Relaxed structures: P42/mnm TaO2(110) on P3121 Te(10-10)

4 cells of TaO2(110) on 3 of Te(10-10), with [001] along [0001]; the film is strained by +4.3% and −4.2% in the plane and −0.5% along its normal. The learned potential PET-MAD placed the film on the substrate, for up to three pairs of terminations. DFT then relaxed up to 6 Å on each side of the interface, with the rest of the substrate held and the rest of the film rigid, and the same atoms of each slab alone.

The strained slab of P42/mnm TaO2(110) alone (64 O and 32 Ta atoms), relaxed in r2SCAN+rVV10:
96
Lattice="0 5.9503 0 -13.3997 0 0 0 0 25.92" pbc="T T F"
O -11.049 1.846 6.462
O -4.299 1.85 6.464
O -11.09 4.786 6.457
O -4.246 4.751 6.465
O -13.312 0.394 6.571
O -6.311 0.297 7.307
O -9.115 0.306 7.507
O -2.333 0.369 7.55
Ta -11.5 0.343 7.618
Ta -4.286 0.324 7.605
O -13.015 3.306 7.581
Ta -10.998 3.316 7.589
O -8.969 3.329 7.582
O -6.368 3.319 7.592
Ta -4.211 3.298 7.676
Ta -0.808 4.966 7.72
Ta -7.691 1.686 7.798
O -2.264 3.281 7.777
Ta -0.794 1.671 7.939
Ta -7.683 4.903 7.976
O -10.994 1.815 9.128
O -4.424 1.766 9.097
O -11.089 4.801 9.125
O -4.345 4.83 9.096
O -7.634 1.838 9.644
O -0.997 4.795 9.655
O -0.933 1.804 9.839
O -7.651 4.784 9.816
Ta -10.934 1.938 11.119
Ta -11.07 4.671 11.116
O -5.823 0.183 11.192
Ta -0.848 0.176 11.193
O -9.7 0.257 11.189
O -12.296 0.39 11.226
O -2.804 0.447 11.166
Ta -7.752 0.473 11.221
Ta -4.365 1.674 11.188
O -12.491 3.171 11.237
Ta -7.568 3.169 11.23
O -3.012 3.244 11.164
O -5.618 3.362 11.195
Ta -1.046 3.425 11.194
O -9.514 3.46 11.193
Ta -4.256 4.928 11.191
O -7.663 1.811 12.673
O -0.963 1.811 12.673
O -7.663 4.786 12.673
O -0.963 4.786 12.673
O -11.013 1.812 13.243
O -4.313 1.812 13.243
O -11.013 4.787 13.243
O -4.313 4.787 13.243
Ta -11.014 0.322 14.63
Ta -4.314 0.322 14.63
Ta -11.014 3.297 14.63
Ta -4.314 3.297 14.63
O -12.987 0.328 14.675
O -6.287 0.328 14.675
Ta -7.66 1.815 14.7
Ta -0.961 1.815 14.7
O -12.987 3.303 14.675
O -6.287 3.303 14.675
Ta -7.66 4.79 14.7
Ta -0.961 4.79 14.7
O -9.04 0.328 14.794
O -2.34 0.328 14.794
O -9.04 3.303 14.794
O -2.34 3.303 14.794
O -11.089 1.814 16.102
O -4.39 1.814 16.102
O -11.089 4.79 16.102
O -4.39 4.79 16.102
O -7.501 1.811 16.758
O -0.801 1.811 16.758
O -7.501 4.787 16.758
O -0.801 4.787 16.758
Ta -10.916 1.797 17.968
Ta -4.217 1.797 17.968
Ta -10.916 4.772 17.968
Ta -4.217 4.772 17.968
O -9.525 0.314 18.142
O -2.825 0.314 18.142
O -9.525 3.289 18.142
O -2.825 3.289 18.142
Ta -7.423 0.321 18.229
Ta -0.723 0.321 18.229
Ta -7.423 3.296 18.229
Ta -0.723 3.296 18.229
O -12.098 0.309 18.703
O -5.399 0.309 18.703
O -12.098 3.284 18.703
O -5.399 3.284 18.703
O -7.632 1.808 19.415
O -0.933 1.808 19.415
O -7.632 4.783 19.415
O -0.933 4.783 19.415
